Relaxed structures: amorphous Mo50B40N10

A learned potential made each cell by melting and quenching, and DFT then relaxed it at 0 K.

A cell of the glass, with its volume free (40 B, 50 Mo and 10 N atoms), relaxed in r2SCAN:
100
Lattice="10.366 0 0 0 10.366 0 0 0 10.366" pbc="T T T"
B 3.286 3.277 0.035
Mo 2.431 5.314 0.201
B 6.355 9.562 0.187
B 6.323 3.312 0.474
B 9.352 3.547 0.525
B 0.635 6.729 0.678
B 3.875 7.241 0.685
Mo 6.183 7.359 0.698
N 0.82 1.863 1.092
Mo 4.625 1.944 1.12
Mo 4.308 9.718 1.142
Mo 1.726 0.082 1.216
Mo 7.784 1.918 1.383
Mo 7.609 4.714 1.548
B 9.849 10.111 1.612
Mo 4.625 4.673 1.732
N 8.879 9.1 1.67
Mo 0.337 4.819 1.875
N 9.192 3.311 1.997
Mo 2.329 2.842 2.084
Mo 8.965 7.118 2.058
Mo 2.013 7.369 2.179
B 6.175 3.076 2.319
Mo 6.932 9.474 2.382
B 2.509 5.109 2.574
B 6.1 5.968 2.688
Mo 10.085 1.477 2.799
Mo 4.47 7.528 2.83
B 3.566 0.784 2.929
B 6.761 7.444 2.969
N 7.89 0.829 3.065
B 2.856 9.493 3.052
B 6.351 4.42 3.372
Mo 0.57 9.095 3.472
B 4.551 9.697 3.546
B 5.124 3.317 3.724
B 9.734 5.774 3.715
Mo 5.847 1.099 3.792
B 3.773 2.255 3.877
B 2.828 6.151 3.97
B 7.881 8.198 4.04
N 0.245 4.756 4.28
B 9.418 7.487 4.285
Mo 7.623 5.949 4.434
Mo 2.148 4.029 4.594
Mo 1.586 1.057 4.809
Mo 4.889 5.538 4.784
Mo 8.355 10.256 4.824
N 9.938 1.389 4.942
Mo 3.092 8.182 4.997
Mo 5.85 8.342 5.021
Mo 0.814 6.669 5.234
N 3.207 2.337 5.277
N 8.367 4.3 5.527
B 10.049 8.663 5.481
N 6.82 1.293 5.566
Mo 6.689 3.363 5.642
B 1.243 9.282 5.622
Mo 10.12 3.213 5.666
B 2.868 5.831 5.848
B 3.486 1.439 6.436
B 6.43 6.412 6.368
Mo 8.144 7.997 6.424
B 4.509 8.834 6.737
Mo 5.348 0.477 6.774
Mo 3.946 3.791 6.806
Mo 10.348 0.3 6.935
Mo 8.869 5.518 7
B 2.301 7.3 7
N 8.391 9.978 6.968
B 5.86 4.82 7.155
Mo 1.6 2.5 7.281
B 6.085 8.159 7.295
Mo 2.597 9.863 7.321
Mo 7.803 1.441 7.411
Mo 4.337 6.613 7.36
Mo 0.297 7.949 7.577
Mo 1.529 5.31 7.707
B 5.975 2.912 7.799
B 10.12 3.966 7.933
B 9.735 2.302 8.034
Mo 6.889 6.292 8.619
B 8.882 7.302 8.615
Mo 3.75 1.633 8.816
B 2.909 3.855 8.788
Mo 7.635 9.14 8.798
B 1.574 0.907 8.965
Mo 4.816 8.922 9.016
B 0.925 9.699 9.033
Mo 8.004 3.587 9.12
Mo 5.11 4.326 9.346
Mo 6.356 1.258 9.486
Mo 2.238 7.773 9.525
B 4.529 6.621 9.583
B 2.804 10.027 9.578
Mo 9.761 5.583 9.711
Mo 0.958 3.126 9.761
Mo 9.808 1 10.016
B 8.166 7.179 10.21
Mo 9.947 8.499 10.322

A cell of the glass, with its volume free (40 B, 50 Mo and 10 N atoms), relaxed in r2SCAN:
100
Lattice="10.3344 0 0 0 10.3344 0 0 0 10.3344" pbc="T T T"
N 10.043 0.46 0.001
Mo 5.101 1.483 0.08
Mo 0.61 5.667 0.095
Mo 7.594 2.74 0.442
B 8.763 0.886 0.485
Mo 7.123 8.369 0.602
Mo 2.962 10.086 0.623
Mo 4.661 7.361 0.745
B 5.254 9.754 0.748
B 9.347 7.328 0.768
N 4.251 3.116 0.873
Mo 7.376 5.705 1.231
B 1.291 3.656 1.321
Mo 3.317 4.852 1.299
Mo 0.845 1.341 1.622
Mo 2.06 7.439 1.63
Mo 9.387 9.397 1.77
Mo 6.991 0.491 1.944
B 9.679 6.143 1.952
Mo 5.949 3.376 2.14
Mo 9.456 3.864 2.057
B 5.248 5.534 2.143
B 4.589 0.417 2.203
B 5.666 9.031 2.212
B 8.486 7.477 2.269
B 1.401 9.586 2.273
Mo 3.197 2.306 2.516
B 7.986 2.276 3.007
B 1.086 3.059 3.005
Mo 1.16 5.361 3.009
B 3.832 6.385 3.013
Mo 6.071 7.188 3.188
Mo 3.662 8.889 3.22
B 8.75 0.664 3.321
B 6.734 5.05 3.327
B 0.132 0.131 3.389
B 8.74 8.308 3.802
B 3.891 0.657 3.894
Mo 8.713 6.032 3.91
B 2.468 7.102 4.028
Mo 0.687 8.283 3.959
B 5.924 9.423 3.972
Mo 5.838 1.617 4.061
B 7.525 10.039 4.146
Mo 4.657 4.307 4.225
Mo 9.858 2.218 4.42
B 2.881 5.573 4.526
Mo 1.899 0.397 4.699
Mo 7.562 3.641 4.91
B 9.939 4.464 4.872
Mo 1.946 3.56 4.989
B 6.563 5.818 4.992
B 3.714 1.984 5.088
B 2.591 8.507 5.21
B 9.396 7.612 5.319
Mo 4.552 7.035 5.382
Mo 7.182 8.215 5.445
Mo 9.428 10.035 5.456
Mo 0.922 6.063 5.648
Mo 4.529 10.009 5.827
Mo 7.122 0.976 6.132
B 3.445 5.156 6.088
B 3.795 3.387 6.28
B 9.288 1.683 6.531
N 3.37 8.338 6.485
N 6.745 2.973 6.686
Mo 8.381 5.959 6.656
N 1.061 10.249 6.727
Mo 5.594 4.694 6.779
Mo 0.053 3.672 7.004
Mo 2.362 1.697 7.137
B 6.246 7.02 7.139
Mo 0.075 8.15 7.251
N 5.924 0.147 7.493
Mo 4.958 2.065 7.682
Mo 7.505 9.054 7.809
N 9.124 2.211 7.901
B 0.437 5.924 7.947
Mo 2.566 4.673 7.995
Mo 2.422 9.323 8.045
Mo 4.109 6.969 8.073
Mo 9.967 0.241 8.184
Mo 7.732 3.814 8.295
N 1.428 2.988 8.408
B 6.458 5.858 8.478
B 1.776 6.945 8.607
B 9.651 4.873 8.724
N 9.258 8.746 8.768
B 3.384 0.782 8.938
Mo 4.989 9.442 8.92
B 6.249 7.523 8.955
Mo 8.513 6.763 9.099
N 6.252 2.655 9.235
Mo 5.104 4.373 9.554
Mo 10.173 2.747 9.795
B 2.857 8.007 9.809
B 2.949 6.184 9.929
Mo 2.623 2.547 10.025
Mo 0.6 8.748 10.083
B 8.873 4.581 10.233

A cell of the glass, with its volume free (40 B, 50 Mo and 10 N atoms), relaxed in r2SCAN:
100
Lattice="10.3381 0 0 0 10.3381 0 0 0 10.3381" pbc="T T T"
Mo 1.116 6.962 0.016
B 3.477 0.402 0.4
B 9.112 0.362 0.356
B 8.961 2.288 0.39
Mo 2.538 2.528 0.526
B 7.531 9.86 0.59
Mo 0.118 4.393 0.717
Mo 1.061 9.909 0.663
B 6.842 5.421 0.91
B 0.298 2.231 1.002
Mo 5.133 6.84 1.045
B 4.574 1.548 1.233
B 7.322 8.211 1.163
Mo 2.75 5.11 1.476
Mo 5.168 3.726 1.646
Mo 5.264 9.692 1.577
N 1.167 1.309 1.675
Mo 7.102 1.556 1.709
B 7.435 4.242 1.949
Mo 8.873 6.386 1.94
B 0.309 7.947 1.876
B 0.866 6.172 2.217
Mo 9.011 9.442 2.306
Mo 2.649 7.938 2.378
B 3.174 3.073 2.522
Mo 2.807 0.491 2.556
Mo 9.185 3.074 2.602
N 8.785 1.047 2.931
B 4.026 6.183 2.983
B 4.816 7.747 3.01
B 0.875 9.182 3.096
Mo 6.259 5.658 3.307
B 6.409 0.164 3.418
B 6.816 3.468 3.418
Mo 6.887 8.23 3.379
Mo 0.371 1.037 3.58
Mo 4.928 1.854 3.703
Mo 1.02 4.165 3.74
B 2.393 6.091 3.796
B 2.467 2.374 3.856
B 8.308 6.772 4.144
Mo 3.833 4.338 4.166
Mo 0.244 7.189 4.197
Mo 4.627 9.52 4.358
Mo 7.779 1.804 4.543
B 10.124 9.419 4.524
Mo 8.636 4.607 4.568
B 2.812 1.025 4.776
B 9.923 2.667 4.975
B 6.921 9.847 4.961
Mo 4.307 6.935 5.145
Mo 2.028 9.243 5.134
B 1.397 2.292 5.209
B 6.913 6.618 5.245
N 4.776 2.966 5.439
B 2.082 7.014 5.424
B 0.247 5.456 5.465
B 6.093 8.344 5.692
Mo 6.183 4.335 5.833
Mo 8.433 8.376 5.786
B 3.956 0.496 5.903
N 7.73 0.234 5.958
Mo 9.774 0.817 6.295
Mo 5.923 1.407 6.539
Mo 0.649 3.775 6.629
N 1.025 10.079 6.589
Mo 8.604 5.694 6.812
Mo 2.352 1.145 7.054
Mo 3.695 3.669 7.066
N 2.212 4.997 7.11
Mo 0.43 6.897 7.319
Mo 4.549 9.292 7.293
Mo 8.209 3.118 7.371
Mo 6.195 6.862 7.37
Mo 3.178 6.702 7.626
N 9.56 8.527 7.765
N 8.954 1.313 8
B 5.888 3.19 7.982
N 2.783 8.649 7.963
B 6.714 4.789 8.116
B 8.288 7.801 8.061
N 5.926 0.043 8.26
B 9.975 4.472 8.48
Mo 0.984 9.383 8.458
B 2.56 2.58 8.722
Mo 0.241 2.095 9.033
Mo 4.611 1.563 9.116
Mo 1.823 4.681 9.055
Mo 7.472 0.902 9.199
B 4.799 6.909 9.19
B 2.378 0.788 9.328
Mo 4.521 4.572 9.387
Mo 6.402 8.513 9.421
B 8.983 3.608 9.539
Mo 8.437 5.861 9.457
B 6.27 5.895 9.596
Mo 3.377 8.603 9.919
Mo 6.948 3.385 9.984
B 3.276 6.362 9.978
Mo 9.186 8.416 10.082

A cell of the glass, with its volume free (40 B, 50 Mo and 10 N atoms), relaxed in r2SCAN:
100
Lattice="10.33 0 0 0 10.33 0 0 0 10.33" pbc="T T T"
Mo 10.162 6.089 0.007
B 0.406 0.865 0.095
B 5.113 4.848 0.211
Mo 1.89 8.003 0.203
N 4.56 1.014 0.401
Mo 8.421 0.733 0.466
Mo 5.959 2.489 0.475
N 10.194 2.121 0.738
Mo 5.475 9.638 0.733
N 3.561 8.859 1.147
N 2.633 2.157 1.218
Mo 4.36 6.78 1.164
B 0.965 9.82 1.217
B 8.814 4.857 1.333
Mo 9.487 8.462 1.261
B 7.502 9.285 1.33
B 1.213 4.556 1.422
Mo 3.459 4.02 1.609
B 8.867 6.439 1.93
B 2.621 9.693 2.012
Mo 8.466 2.876 2.122
Mo 6.501 4.788 2.08
Mo 4.12 1.37 2.434
Mo 1.138 2.472 2.429
N 8.613 0.905 2.578
B 10.25 4.339 2.624
Mo 1.239 6.417 2.573
B 6.24 2.558 2.685
N 3.175 6.969 2.844
Mo 7.091 7.648 2.762
Mo 6.749 0.301 2.926
B 4.912 3.488 3.248
B 9.582 7.5 3.179
B 1.837 4.374 3.365
Mo 4.359 8.499 3.369
B 9.547 0.293 3.478
Mo 0.964 9.077 3.46
B 2.947 10.143 3.648
N 0.397 1.076 3.745
Mo 4.25 5.633 3.822
Mo 8.957 5.614 4.09
B 6.603 5.791 4.059
B 5.44 2.107 4.216
Mo 7.144 3.511 4.512
B 6.369 9.073 4.53
Mo 10.127 3.046 4.574
B 0.299 7.229 4.597
Mo 3.246 3.083 4.672
B 5.643 7.278 4.735
Mo 8.782 8.859 4.788
B 7.381 7.132 5.01
Mo 4.58 0.29 5.067
B 2.841 9.08 5.126
Mo 1.787 0.857 5.222
N 8.522 2.141 5.306
Mo 1.46 5.438 5.367
Mo 7.079 0.807 5.675
B 3.897 4.78 5.939
B 9.906 4.697 5.976
Mo 6.226 5.564 6.223
Mo 3.763 7.111 6.157
Mo 5.324 2.975 6.492
Mo 1.052 8.382 6.467
B 0.641 3.158 6.599
Mo 8.995 6.644 6.585
Mo 9.618 0.899 6.657
B 3.454 1.574 6.653
Mo 6.433 8.427 6.717
Mo 8.394 3.46 6.932
B 9.332 8.926 6.928
B 5.358 0.701 7.114
B 1.942 6.34 7.32
Mo 3.617 9.575 7.381
B 8.008 9.859 7.362
Mo 2.715 3.656 7.548
B 4.46 5.067 7.557
Mo 1.584 1.029 7.949
Mo 0.295 4.965 8.042
B 7.237 6.492 8
B 0.059 2.721 8.216
B 2.798 7.61 8.237
Mo 7.154 1.332 8.435
B 8.444 5.361 8.534
B 5.511 9.914 8.477
Mo 5.104 7.019 8.555
B 1.12 7.082 8.642
B 1.845 9.097 8.59
B 9.542 1.306 8.81
Mo 4.32 1.725 8.758
Mo 6.328 4.232 8.754
Mo 10.052 9.384 9.011
Mo 2.919 5.568 9.435
Mo 7.314 8.878 9.388
B 4.092 3.695 9.681
Mo 8.821 3.382 9.768
N 8.99 7.699 9.808
Mo 1.599 3.054 10.067
Mo 2.634 0.281 10.302
Mo 7.272 6.298 10.282
N 5.742 7.737 10.316

A cell of the glass, with its volume free (40 B, 50 Mo and 10 N atoms), relaxed in r2SCAN:
100
Lattice="10.3516 0 0 0 10.3516 0 0 0 10.3516" pbc="T T T"
B 5.502 4.398 0.039
Mo 7.579 3.459 0.076
Mo 6.466 0.799 0.317
Mo 3.43 3.561 0.298
B 7.829 7.333 0.356
B 5.469 2.74 0.532
B 6.115 7.634 0.592
N 8.37 10.32 0.787
B 2.803 1.371 1.002
Mo 0.765 4.324 0.962
B 8.931 5.148 1.031
Mo 4.402 6.182 1.141
Mo 2.562 8.166 1.221
B 5.053 8.956 1.274
B 4.487 1.531 1.442
B 1.73 6.179 1.383
Mo 10.008 7.118 1.414
Mo 0.796 0.842 1.704
Mo 7.184 5.982 2.02
Mo 7.332 8.95 1.965
Mo 8.414 1.483 2.229
B 5.461 0.135 2.307
B 8.259 3.839 2.283
N 5.473 4.98 2.471
Mo 2.705 2.842 2.669
Mo 6.244 2.887 2.68
Mo 3.258 10.286 2.684
B 4.094 4.632 2.787
B 9.509 5.153 2.762
N 9.377 8.489 2.785
Mo 10.25 2.993 3.16
Mo 2.282 5.905 3.377
Mo 0.822 9.131 3.426
B 6.696 0.333 3.538
B 2.876 8.187 3.617
B 7.064 7.408 3.813
Mo 5.158 8.87 3.936
Mo 5.272 6.06 4.199
Mo 9.361 6.916 4.185
B 9.826 1.111 4.427
Mo 4.841 1.431 4.442
B 10.315 4.896 4.362
Mo 8.532 9.587 4.353
B 1.494 3.904 4.502
Mo 7.949 4.475 4.455
Mo 1.754 1.493 4.62
B 5.967 3.526 4.846
B 1.698 7.532 4.847
Mo 7.563 1.842 4.995
Mo 3.73 3.887 5.001
B 3.567 7.33 4.994
B 7.226 6.567 5.348
B 6.458 10.124 5.298
B 0.387 10.291 5.374
Mo 2.67 9.523 5.52
Mo 10.066 3.156 5.887
B 4.726 10.124 5.913
Mo 1.268 5.642 5.99
B 1.966 3.281 6.116
B 3.935 6.004 6.189
B 5.579 2.756 6.348
Mo 0.169 8.318 6.392
Mo 5.98 5.037 6.62
Mo 5.174 8.021 6.561
Mo 7.789 8.353 6.613
Mo 3.565 1.648 6.821
Mo 8.919 5.799 6.757
Mo 9.088 0.549 6.879
Mo 6.168 0.414 7.409
Mo 7.86 3.106 7.372
Mo 2.575 7.599 7.472
B 3.832 9.818 7.525
B 1.504 2.61 7.693
Mo 3.17 4.492 7.717
Mo 1.272 0.166 7.815
B 10.206 2.122 7.915
B 4.566 6.299 7.898
N 7.498 4.986 8.033
B 0.5 6.498 7.972
N 9.771 9.401 8.004
N 6.44 8.813 8.132
Mo 10.343 4.253 8.53
B 9.259 7.053 8.456
Mo 5.329 2.961 8.597
B 7.314 1.606 8.811
B 2.974 2.496 8.755
Mo 8.049 9.431 9.227
B 1.764 3.595 9.336
Mo 6.342 6.038 9.289
Mo 0.656 8.407 9.323
B 4.324 5.37 9.411
Mo 4.698 8.516 9.419
Mo 4.015 0.77 9.528
N 2.674 7.996 9.51
Mo 2.113 5.956 9.644
Mo 9.205 1.436 9.809
N 8.981 7.551 9.786
N 0.629 0.171 10.024
B 1.988 0.518 10.158
N 9.374 4.544 10.179
